Relaxed structures: NaBTiO4

In NaBTiO4, every Na atom was replaced by Li, K or Rb. Each began in the structure of NaBTiO4, and the atoms and the lattice relaxed within its symmetry.

NaBTiO4 (I-4), relaxed in PBEsol (VASP):
{"group": "I-4", "cell": {"a": 4.935, "c": 7.322}, "sites": [["B", "2d", 0, 0.5, 0.75], ["Na", "2a", 0, 0, 0], ["O", "8g", 0.1173, 0.2836, 0.6357], ["Ti", "2b", 0, 0, 0.5]]}

NaBTiO4 (I-4), relaxed in SCAN (VASP):
{"group": "I-4", "cell": {"a": 4.905, "c": 7.27}, "sites": [["B", "2d", 0, 0.5, 0.75], ["Na", "2a", 0, 0, 0], ["O", "8g", 0.1223, 0.285, 0.6357], ["Ti", "2b", 0, 0, 0.5]]}

LiBTiO4 (I-4), relaxed in PBEsol (VASP):
{"group": "I-4", "cell": {"a": 4.585, "c": 7.19}, "sites": [["B", "2d", 0, 0.5, 0.75], ["Li", "2a", 0, 0, 0], ["O", "8g", 0.1669, 0.2952, 0.6322], ["Ti", "2b", 0, 0, 0.5]]}

KBTiO4 (I-4), relaxed in PBEsol (VASP):
{"group": "I-4", "cell": {"a": 5.252, "c": 7.474}, "sites": [["B", "2d", 0, 0.5, 0.75], ["K", "2a", 0, 0, 0], ["O", "8g", 0.0527, 0.2766, 0.6374], ["Ti", "2b", 0, 0, 0.5]]}

RbBTiO4 (F-43m), relaxed in PBEsol (VASP):
{"group": "F-43m", "cell": {"a": 7.55}, "sites": [["B", "4d", 0.25, 0.25, 0.75], ["O", "16e", 0.1376, 0.1376, 0.6376], ["Rb", "4a", 0, 0, 0], ["Ti", "4b", 0, 0, 0.5]]}

RbBTiO4 (F-43m), relaxed in SCAN (VASP):
{"group": "F-43m", "cell": {"a": 7.545}, "sites": [["B", "4c", 0.25, 0.25, 0.25], ["O", "16e", 0.1378, 0.1378, 0.3622], ["Rb", "4a", 0, 0, 0], ["Ti", "4b", 0, 0, 0.5]]}
